Relaxed surfaces of Sc4CoRu3 (I4/mmm)

Miller indices refer to the conventional cell with roughly a = 4.5 Å, c = 12.7 Å. A slab's termination, or an adsorbate's site, needn't be the most stable one. Unless it was free, the lattice is the bulk crystal's, which may come from another functional.

A (114) slab (10 Co, 30 Ru and 40 Sc atoms), relaxed in r2SCAN:
80
Lattice="9.58 0 0 -4.2448 11.993 0 0 0 23.9282" pbc="T T F"
Ru 2.163 0.763 7.52
Sc -0.447 1.493 7.527
Sc 3.685 3.005 7.481
Ru 1.116 3.751 7.546
Sc -1.511 4.546 7.527
Ru 5.278 5.226 7.537
Sc 2.631 5.956 7.484
Ru 0.04 6.76 7.52
Sc -2.569 7.49 7.527
Sc 1.563 9.002 7.481
Ru -1.006 9.747 7.546
Sc -3.634 10.542 7.527
Ru 3.155 11.222 7.537
Sc 0.509 11.953 7.484
Co 6.402 2.25 7.6
Co 4.28 8.247 7.6
Ru 0.044 0.006 9.701
Sc 6.95 0.729 9.713
Ru 4.276 1.497 9.669
Sc 1.631 2.25 9.741
Ru -1.03 3.001 9.662
Sc 5.877 3.769 9.714
Co 3.224 4.5 9.695
Sc 0.567 5.251 9.74
Ru -2.078 6.003 9.701
Sc 4.827 6.726 9.713
Ru 2.153 7.494 9.669
Sc -0.492 8.246 9.741
Ru -3.152 8.997 9.662
Sc 3.755 9.766 9.714
Co 1.101 10.496 9.695
Sc -1.555 11.247 9.74
Sc 4.85 0.009 11.976
Co 2.168 0.752 11.964
Sc -0.514 1.496 11.952
Ru 6.432 2.253 11.953
Sc 3.785 3.009 11.973
Ru 1.107 3.75 11.964
Sc -1.571 4.492 11.956
Ru 5.361 5.248 11.975
Sc 2.727 6.005 11.976
Co 0.046 6.749 11.964
Sc -2.636 7.492 11.952
Ru 4.31 8.25 11.953
Sc 1.662 9.005 11.973
Ru -1.016 9.747 11.964
Sc -3.693 10.489 11.956
Ru 3.239 11.244 11.975
Sc 6.966 0.775 14.215
Ru 4.292 1.498 14.227
Sc 1.646 2.25 14.188
Co -1.01 3.001 14.234
Sc 5.917 3.732 14.214
Sc 0.583 5.251 14.187
Sc 4.844 6.772 14.215
Ru 2.169 7.495 14.227
Sc -0.476 8.247 14.188
Co -3.133 8.998 14.234
Sc 3.794 9.728 14.214
Sc -1.539 11.248 14.187
Ru 0.06 0.007 14.259
Ru 3.244 4.5 14.266
Ru -2.062 6.004 14.259
Ru 1.121 10.497 14.266
Co 5.391 5.251 16.328
Co 3.269 11.247 16.328
Sc 4.783 0.011 16.401
Ru 2.173 0.741 16.408
Sc -0.418 1.545 16.444
Ru 6.516 2.275 16.392
Sc 3.725 2.955 16.401
Ru 1.097 3.75 16.382
Sc -1.471 4.496 16.447
Sc 2.66 6.008 16.401
Ru 0.051 6.738 16.408
Sc -2.54 7.541 16.444
Ru 4.394 8.272 16.392
Sc 1.602 8.952 16.401
Ru -1.025 9.747 16.382
Sc -3.594 10.492 16.447

A (100) slab (10 Co, 30 Ru and 40 Sc atoms), relaxed in r2SCAN:
80
Lattice="8.9966 0 0 -4.4565 12.7918 0 0 0 23.8951" pbc="T T F"
Sc 2.252 1.686 7.519
Sc 6.751 1.686 7.519
Ru 0.009 3.222 7.499
Ru 4.507 3.222 7.499
Sc 2.26 4.802 7.466
Sc 6.759 4.802 7.466
Sc -2.219 7.99 7.466
Sc 2.28 7.99 7.466
Ru 0.033 9.57 7.499
Ru 4.531 9.57 7.499
Sc -2.211 11.106 7.519
Sc 2.288 11.106 7.519
Co 0 0 7.61
Co 4.498 0 7.61
Ru 0.021 6.396 7.557
Ru 4.519 6.396 7.557
Ru 2.249 0 9.604
Ru 6.747 0 9.604
Sc 0.005 1.623 9.716
Sc 4.503 1.623 9.716
Ru 2.258 3.219 9.684
Ru 6.756 3.219 9.684
Sc 0.014 4.792 9.704
Sc 4.512 4.792 9.704
Co -2.228 6.396 9.672
Co 2.27 6.396 9.672
Sc 0.028 8 9.704
Sc 4.527 8 9.704
Ru -2.216 9.573 9.684
Ru 2.282 9.573 9.684
Sc 0.037 11.169 9.716
Sc 4.535 11.169 9.716
Co 0 0 11.948
Co 4.498 0 11.948
Sc 2.252 1.587 11.948
Sc 6.751 1.587 11.948
Ru 0.007 3.188 11.948
Ru 4.506 3.188 11.948
Sc 2.259 4.785 11.948
Sc 6.758 4.785 11.948
Ru 0.021 6.396 11.948
Ru 4.519 6.396 11.948
Sc -2.218 8.007 11.948
Sc 2.281 8.007 11.948
Ru 0.034 9.604 11.948
Ru 4.533 9.604 11.948
Sc -2.211 11.205 11.948
Sc 2.288 11.205 11.948
Sc 0.005 1.623 14.179
Sc 4.503 1.623 14.179
Ru 2.258 3.219 14.211
Ru 6.756 3.219 14.211
Sc 0.014 4.792 14.191
Sc 4.512 4.792 14.191
Co -2.228 6.396 14.223
Co 2.27 6.396 14.223
Sc 0.028 8 14.191
Sc 4.527 8 14.191
Ru -2.216 9.573 14.211
Ru 2.282 9.573 14.211
Sc 0.037 11.169 14.179
Sc 4.535 11.169 14.179
Ru 2.249 0 14.291
Ru 6.747 0 14.291
Co 0 0 16.285
Co 4.498 0 16.285
Ru 0.021 6.396 16.338
Ru 4.519 6.396 16.338
Sc 2.252 1.686 16.376
Sc 6.751 1.686 16.376
Ru 0.009 3.222 16.396
Ru 4.507 3.222 16.396
Sc 2.26 4.802 16.429
Sc 6.759 4.802 16.429
Sc -2.219 7.99 16.429
Sc 2.28 7.99 16.429
Ru 0.033 9.57 16.396
Ru 4.531 9.57 16.396
Sc -2.211 11.106 16.376
Sc 2.288 11.106 16.376

A (101) slab (8 Co, 24 Ru and 32 Sc atoms, net moment 1.9 μB), relaxed in r2SCAN:
64
Lattice="7.1365 0 0 2.8344 8.5368 0 0 0 31.8916" pbc="T T F"
Co 3.816 8.2 7.775
Sc 7.889 2.365 8.082
Sc 2.054 6.154 8.073
Ru 5.892 0.436 8.475
Ru 7.011 4.769 8.604
Sc 4.839 3.092 8.939
Sc 6.37 7.409 8.972
Ru 2.782 1.407 9.533
Ru 4.229 5.742 9.501
Sc 2.081 4.045 10.247
Sc 3.477 8.319 10.24
Ru 7.054 2.414 10.594
Ru 8.474 6.647 10.595
Sc 4.951 0.739 11.109
Sc 6.333 4.996 11.144
Co 4.233 3.324 11.638
Co 5.662 7.605 11.666
Sc 2.082 1.677 12.26
Sc 3.494 5.946 12.264
Ru 7.068 0.023 12.766
Ru 8.488 4.289 12.759
Sc 6.361 2.625 13.28
Sc 7.774 6.899 13.282
Ru 4.223 0.972 13.805
Ru 5.634 5.233 13.817
Sc 3.484 3.58 14.363
Sc 4.904 7.851 14.37
Ru 1.342 1.924 14.883
Ru 2.757 6.193 14.884
Sc 6.36 0.257 15.407
Sc 7.78 4.526 15.407
Co 5.631 2.869 15.947
Co 7.047 7.138 15.945
Sc 3.485 1.213 16.485
Sc 4.899 5.481 16.485
Ru 2.785 3.815 17.008
Ru 4.2 8.083 17.008
Sc 7.775 2.156 17.522
Sc 9.195 6.427 17.529
Ru 5.621 0.498 18.087
Ru 7.045 4.774 18.075
Sc 4.905 3.108 18.61
Sc 6.318 7.382 18.612
Ru 2.776 1.448 19.126
Ru 4.191 5.718 19.132
Sc 2.048 4.061 19.627
Sc 3.46 8.33 19.631
Co 7.017 2.403 20.226
Co 8.445 6.683 20.254
Sc 6.345 5.011 20.748
Sc 4.894 0.731 20.783
Ru 4.205 3.36 21.296
Ru 5.624 7.593 21.297
Sc 3.461 5.962 21.644
Sc 2.065 1.689 21.652
Ru 7.063 0.064 22.358
Ru 8.449 4.265 22.391
Sc 6.309 2.598 22.92
Sc 7.839 6.915 22.953
Ru 5.668 5.239 23.287
Ru 3.952 1.034 23.416
Sc 3.488 3.853 23.819
Sc 4.789 7.643 23.81
Co 1.726 1.807 24.117

A (105) slab (12 Co, 36 Ru and 48 Sc atoms), relaxed in r2SCAN:
96
Lattice="4.4975 0 0 0 25.8384 0 0 0 28.2619" pbc="T T F"
Ru 0 21.277 7.686
Sc 2.249 2.785 7.805
Sc 0 15.764 7.797
Ru 0 13.273 8.237
Ru 2.249 0.352 8.27
Sc 0 10.652 8.285
Sc 2.249 23.446 8.258
Co 2.249 20.842 8.644
Co 0 8.002 8.723
Sc 0 4.95 8.901
Sc 2.249 17.971 8.861
Ru 0 2.262 9.092
Ru 2.249 15.227 9.058
Sc 2.249 12.547 9.442
Ru 2.249 9.79 9.534
Sc 0 25.442 9.477
Ru 0 22.707 9.632
Sc 2.249 7.041 9.986
Sc 0 19.906 10.006
Ru 2.249 4.23 10.124
Ru 0 17.163 10.117
Sc 2.249 1.513 10.617
Sc 0 14.456 10.58
Co 0 11.72 10.757
Co 2.249 24.608 10.799
Sc 0 9.011 11.066
Sc 2.249 21.924 11.14
Ru 0 6.198 11.247
Ru 2.249 19.135 11.284
Sc 0 3.474 11.633
Sc 2.249 16.419 11.6
Ru 2.249 13.681 11.927
Ru 0 0.751 11.969
Sc 2.249 10.937 12.145
Sc 0 23.879 12.254
Ru 2.249 8.167 12.407
Ru 0 21.107 12.469
Sc 2.249 5.432 12.702
Sc 0 18.358 12.726
Co 0 15.632 13.046
Co 2.249 2.71 13.077
Sc 0 12.886 13.31
Sc 2.249 25.813 13.375
Ru 0 10.149 13.522
Ru 2.249 23.077 13.598
Sc 0 7.387 13.793
Sc 2.249 20.313 13.843
Ru 0 4.668 14.132
Ru 2.249 17.587 14.132
Sc 2.249 14.861 14.421
Sc 0 1.949 14.471
Ru 2.249 12.098 14.666
Ru 0 25.025 14.742
Sc 2.249 9.361 14.889
Sc 0 22.288 14.954
Co 2.249 6.626 15.187
Co 0 19.542 15.218
Sc 0 16.816 15.538
Sc 2.249 3.904 15.563
Ru 0 14.067 15.795
Ru 2.249 1.169 15.857
Sc 0 11.296 16.01
Sc 2.249 24.238 16.119
Ru 0 8.586 16.296
Ru 2.249 21.493 16.337
Sc 0 5.862 16.632
Sc 2.249 18.756 16.665
Ru 0 3.138 17.017
Ru 2.249 16.039 16.98
Sc 2.249 13.251 17.124
Sc 0 0.325 17.198
Co 2.249 10.567 17.465
Co 0 23.454 17.507
Sc 2.249 7.823 17.647
Sc 0 20.718 17.684
Ru 2.249 5.106 18.14
Ru 0 18.012 18.147
Sc 2.249 2.295 18.278
Sc 0 15.268 18.258
Ru 0 12.468 18.632
Ru 2.249 25.385 18.73
Sc 0 9.732 18.787
Sc 2.249 22.627 18.822
Ru 0 7.074 19.173
Ru 2.249 19.948 19.207
Sc 0 4.386 19.363
Sc 2.249 17.204 19.403
Co 0 1.334 19.541
Co 2.249 14.332 19.62
Ru 2.249 8.985 19.994
Sc 2.249 11.729 20.006
Ru 0 21.901 20.027
Sc 0 24.523 19.979
Sc 2.249 6.55 20.459
Sc 0 19.41 20.467
Ru 0 13.898 20.578

A (211) slab (12 Co, 36 Ru and 48 Sc atoms, net moment 8.6 μB), relaxed in r2SCAN:
96
Lattice="9.58 0 0 4.336 13.5985 0 0 0 26.8194" pbc="T T F"
Co 7.242 0.117 7.344
Sc 5.056 2.273 7.767
Sc 7.241 9.01 7.833
Ru 11.404 11.352 8.127
Ru 8.926 4.358 8.19
Sc 7.269 13.368 8.243
Sc 5.031 6.593 8.272
Ru 7.506 2.25 8.513
Ru 9.661 9.172 8.616
Sc 2.62 4.354 8.716
Sc 4.738 11.218 8.669
Ru 7.512 6.514 8.942
Ru 9.742 13.459 8.911
Sc 10.12 2.013 9.119
Sc 12.272 8.878 9.154
Co 5.345 4.291 9.437
Co 7.492 11.067 9.447
Sc 10.073 6.561 9.607
Ru 3.247 1.981 9.763
Ru 5.417 8.796 9.763
Sc 12.337 13.335 9.802
Ru 3.24 6.444 10.27
Sc 10.126 11.063 10.296
Ru 5.457 13.236 10.31
Sc 7.941 4.224 10.407
Sc 5.846 1.881 10.733
Sc 8.03 8.687 10.729
Ru 10.645 4.118 10.81
Ru 12.847 10.914 10.862
Sc 5.88 6.407 11.223
Sc 8.036 13.203 11.226
Co 8.553 1.8 11.41
Co 10.696 8.594 11.356
Sc 3.745 4.06 11.649
Sc 5.913 10.845 11.644
Ru 8.555 6.329 11.942
Ru 10.716 13.122 11.962
Sc 1.625 1.756 12.117
Sc 3.791 8.537 12.112
Ru 6.369 3.995 12.517
Ru 8.547 10.791 12.478
Sc 11.213 6.197 12.589
Sc 13.402 12.99 12.663
Ru 4.244 1.664 12.939
Ru 6.415 8.446 12.955
Sc 9.091 3.904 13.187
Sc 11.251 10.694 13.153
Co 4.29 6.136 13.41
Co 6.458 12.935 13.41
Sc 9.069 8.368 13.632
Sc 6.91 1.577 13.666
Ru 2.166 3.825 13.864
Ru 4.336 10.607 13.88
Sc 6.948 6.075 14.231
Sc 9.095 12.88 14.156
Ru 9.613 1.481 14.341
Ru 11.792 8.277 14.302
Sc 4.79 3.735 14.707
Sc 6.956 10.516 14.702
Ru 9.606 5.942 14.877
Ru 11.781 12.748 14.858
Sc 2.668 1.427 15.175
Sc 4.835 8.212 15.171
Co 9.608 10.471 15.409
Co 7.464 3.677 15.464
Sc 2.701 5.865 15.597
Sc 4.88 12.667 15.593
Ru 5.314 1.358 15.957
Ru 7.515 8.153 16.01
Sc 10.131 3.585 16.09
Sc 12.315 10.391 16.086
Sc 10.219 8.048 16.413
Sc 8.034 1.208 16.523
Ru 5.341 5.827 16.549
Ru 7.46 12.634 16.51
Sc 10.16 12.535 17.017
Ru 3.164 3.476 17.056
Ru 5.334 10.291 17.057
Sc 8.088 5.711 17.213
Co 1.089 1.205 17.373
Co 3.235 7.98 17.382
Sc 5.888 3.394 17.666
Sc 8.04 10.258 17.701
Ru 10.649 5.757 17.877
Ru 12.755 12.411 17.908
Sc 5.961 7.918 18.104
Sc 3.843 1.054 18.15
Ru 8.499 3.1 18.203
Ru 10.655 10.021 18.307
Sc 3.55 5.678 18.548
Ru 9.234 7.914 18.629
Sc 5.647 12.502 18.577
Ru 6.756 0.92 18.693
Sc 1.339 3.261 18.986
Sc 3.525 9.999 19.052
Co 10.918 12.154 19.475

A (213) slab (12 Co, 36 Ru and 48 Sc atoms, net moment 3.8 μB), relaxed in r2SCAN:
96
Lattice="10.0582 0 0 -1.9751 14.1357 0 0 0 25.8212" pbc="T T F"
Sc 6.96 9.172 7.75
Co -0.123 12.469 7.71
Sc 7.818 2.045 7.823
Ru 5.987 3.76 8.129
Ru 5.103 10.707 8.13
Sc 3.875 5.551 8.199
Sc 2.993 12.715 8.17
Ru 3.068 0.333 8.463
Sc 1.004 2.348 8.574
Ru 2.267 7.53 8.562
Sc 0.088 9.461 8.555
Ru 9.036 4.057 8.824
Ru 8.14 11.215 8.795
Sc 6.112 13.047 9.037
Sc 7.034 5.978 9.06
Co 4.964 7.949 9.224
Co 6.006 0.828 9.276
Sc 4.052 2.708 9.54
Sc 3.068 9.807 9.588
Ru 1.994 4.549 9.686
Ru 1.023 11.657 9.683
Sc 0.077 6.431 9.862
Ru 8.085 8.346 10.026
Sc -0.975 13.569 10.006
Ru 9.01 1.296 10.094
Sc 7.012 3.181 10.51
Sc 6.06 10.217 10.487
Ru 5.014 5.047 10.625
Ru 4.05 12.12 10.602
Sc 3.033 6.904 10.914
Sc 2.034 13.946 10.893
Co 1.988 1.724 11.025
Co 1.015 8.777 11.014
Sc -0.016 3.578 11.292
Sc -0.979 10.638 11.307
Ru 8.05 5.463 11.516
Ru 7.06 12.521 11.527
Sc 7.026 0.258 11.756
Sc 6.06 7.321 11.778
Ru 5.006 2.153 12.03
Ru 4.052 9.217 12.046
Sc 3.021 4.029 12.215
Sc 2.049 11.081 12.261
Ru 0.997 5.886 12.416
Ru 0.021 12.948 12.452
Sc -0.978 7.719 12.618
Sc -0.022 0.671 12.672
Co 8.032 2.575 12.917
Co 7.071 9.629 12.904
Sc 5.068 11.532 13.149
Sc 6.023 4.484 13.204
Ru 4.049 6.318 13.405
Ru 3.05 13.391 13.369
Sc 2.996 1.123 13.56
Sc 2.025 8.175 13.607
Ru 0.994 2.987 13.775
Ru 0.04 10.051 13.791
Sc 9.044 4.883 14.043
Sc 8.077 11.946 14.065
Ru 7.054 6.741 14.306
Ru 6.068 13.818 14.294
Sc 6.025 1.566 14.514
Sc 5.062 8.626 14.53
Co 4.031 3.427 14.808
Co 3.058 10.48 14.796
Sc 2.013 5.3 14.907
Sc 1.036 12.394 14.928
Ru 0.996 0.084 15.219
Ru 0.032 7.157 15.196
Sc 9.044 1.987 15.334
Sc 8.092 9.023 15.311
Ru 6.094 10.908 15.727
Ru 7.019 3.858 15.796
Sc 4.045 12.77 15.815
Sc 4.969 5.773 15.959
Ru 4.023 0.546 16.138
Ru 3.052 7.655 16.135
Sc 1.978 2.397 16.233
Sc 0.993 9.496 16.281
Co -0.961 11.376 16.545
Co 0.082 4.255 16.598
Sc 8.07 6.226 16.762
Sc 7.017 13.293 16.784
Ru 6.964 0.988 17.026
Ru 6.068 8.147 16.997
Sc 4.041 9.855 17.247
Sc 4.958 2.743 17.266
Ru 2.779 4.673 17.259
Ru 1.977 11.871 17.358
Sc 1.17 6.652 17.623
Ru -0.057 1.497 17.691
Ru -0.941 8.444 17.693
Sc 0.078 13.625 17.651
Sc 7.285 10.159 17.998
Sc 8.144 3.031 18.072
Co 3.194 13.871 18.112

A (116) slab (12 Co, 36 Ru and 48 Sc atoms), relaxed in r2SCAN:
96
Lattice="11.4992 0 0 -0.0182 12.722 0 0 0 25.5141" pbc="T T F"
Co 10.536 1.435 7.563
Ru 0.968 3.1 7.701
Sc 3.084 1.571 7.977
Sc 3.242 4.642 7.988
Sc 3.4 7.876 8.003
Sc 3.429 11.074 7.994
Ru 5.344 3.11 8.405
Ru 5.388 9.473 8.423
Ru 5.382 6.281 8.456
Ru 5.349 12.7 8.451
Sc 7.508 11.116 8.749
Sc 7.545 1.528 8.758
Sc 7.531 4.712 8.777
Sc 7.539 7.865 8.806
Co 9.826 3.115 9.195
Ru 9.653 12.648 9.232
Ru 9.603 6.313 9.277
Co 9.671 9.554 9.378
Sc 0.486 4.71 9.623
Sc 0.449 11.145 9.635
Sc 0.552 1.548 9.736
Sc 0.44 7.893 9.667
Ru 2.71 6.323 10.023
Ru 2.695 9.491 9.984
Ru 2.737 3.13 10.128
Ru 2.727 12.64 10.06
Sc 4.928 1.549 10.581
Sc 4.935 4.71 10.599
Sc 4.937 7.895 10.614
Sc 4.947 11.078 10.615
Ru 7.151 3.136 10.945
Co 7.141 6.31 10.999
Ru 7.125 9.486 10.984
Co 7.133 12.672 10.974
Sc 9.353 1.545 11.428
Sc 9.344 4.741 11.437
Sc 9.318 7.889 11.462
Sc 9.311 11.073 11.475
Ru 0.063 6.327 11.825
Ru 0.049 9.495 11.78
Ru 0.045 12.651 11.848
Ru 0.054 3.146 11.867
Sc 2.275 1.543 12.332
Sc 2.251 4.724 12.28
Sc 2.24 7.904 12.257
Sc 2.236 11.078 12.261
Co 4.493 3.135 12.758
Ru 4.487 6.313 12.761
Co 4.481 9.488 12.759
Ru 4.477 12.667 12.76
Sc 6.719 1.542 13.189
Sc 6.731 4.722 13.234
Sc 6.724 7.903 13.265
Sc 6.717 11.076 13.251
Ru 8.93 3.142 13.643
Ru 8.907 6.326 13.688
Ru 8.908 9.493 13.735
Ru 8.901 12.653 13.663
Sc 11.143 7.892 14.048
Sc 11.14 11.075 14.033
Sc 11.134 1.539 14.064
Sc 11.135 4.746 14.06
Co 1.83 6.303 14.519
Ru 1.831 9.493 14.534
Co 1.816 12.665 14.547
Ru 1.828 3.133 14.572
Sc 4.061 1.545 14.934
Sc 4.036 4.711 14.921
Sc 4.025 7.893 14.904
Sc 4.011 11.075 14.9
Ru 6.255 3.128 15.401
Ru 6.263 6.316 15.495
Ru 6.264 9.487 15.533
Ru 6.228 12.639 15.461
Sc 8.446 1.54 15.788
Sc 8.521 7.889 15.85
Sc 8.516 4.702 15.886
Sc 8.501 11.138 15.872
Co 10.793 9.546 16.142
Ru 10.862 6.315 16.223
Co 10.665 3.056 16.315
Ru 10.816 12.68 16.281
Sc 1.418 7.857 16.714
Sc 1.458 1.532 16.775
Sc 1.418 4.687 16.752
Sc 1.471 11.111 16.775
Ru 3.644 3.105 17.112
Ru 3.58 6.283 17.062
Ru 3.569 9.458 17.093
Ru 3.609 12.702 17.071
Sc 5.887 1.559 17.529
Sc 5.72 4.65 17.516
Sc 5.569 7.867 17.515
Sc 5.526 11.061 17.524
Ru 8.074 3.089 17.832
Co 10.064 1.549 17.888

A (001) slab (8 Co, 24 Ru and 32 Sc atoms, net moment 1.1 μB), relaxed in r2SCAN with the first 24 atoms held:
64
Lattice="4.4975 0 0 0 17.9933 0 0 0 27.6929" pbc="T T F"
Ru 0 0.051 12.247
Ru 0 4.549 12.247
Ru 0 9.048 12.247
Ru 0 13.546 12.247
Ru 2.249 2.303 12.274
Ru 2.249 6.801 12.274
Ru 2.249 11.299 12.274
Ru 2.249 15.798 12.274
Sc 2.249 0.057 13.846
Sc 0 2.303 13.847
Sc 2.249 4.555 13.846
Sc 0 6.802 13.847
Sc 2.249 9.054 13.846
Sc 0 11.3 13.847
Sc 2.249 13.552 13.846
Sc 0 15.798 13.847
Ru 0 0.063 15.458
Co 2.249 2.312 15.458
Ru 0 4.561 15.458
Co 2.249 6.81 15.458
Ru 0 9.059 15.458
Co 2.249 11.309 15.458
Ru 0 13.558 15.458
Co 2.249 15.807 15.458
Sc 0 6.568 7.53
Sc 2.249 9.027 7.587
Sc 0 11.334 7.58
Sc 2.249 13.753 7.565
Co 0 15.659 8.038
Ru 2.249 4.511 8.094
Ru 2.249 11.319 8.923
Ru 2.249 6.797 8.963
Co 0 9.023 8.978
Co 0 13.557 9.022
Co 0 4.645 9.129
Ru 2.249 15.662 9.056
Sc 0 2.352 10.739
Sc 0 6.866 10.713
Sc 2.249 9.088 10.699
Sc 0 11.277 10.678
Sc 2.249 13.5 10.694
Sc 2.249 17.947 10.704
Sc 2.249 4.568 10.75
Sc 0 15.739 10.751
Sc 0 2.315 16.919
Sc 2.249 9.074 16.932
Sc 2.249 0.003 17.01
Sc 2.249 4.512 17.019
Sc 0 6.894 17.015
Sc 0 11.375 17.013
Sc 2.249 13.585 17.031
Sc 0 15.785 17.027
Ru 2.249 2.246 18.613
Ru 0 9.14 18.64
Ru 0 0.142 18.719
Ru 2.249 11.243 18.721
Ru 0 13.531 18.766
Ru 2.249 15.846 18.753
Ru 0 2.483 19.613
Ru 2.249 8.909 19.628
Sc 2.249 13.518 20.139
Sc 0 15.862 20.135
Sc 2.249 0.293 20.18
Sc 0 11.088 20.194
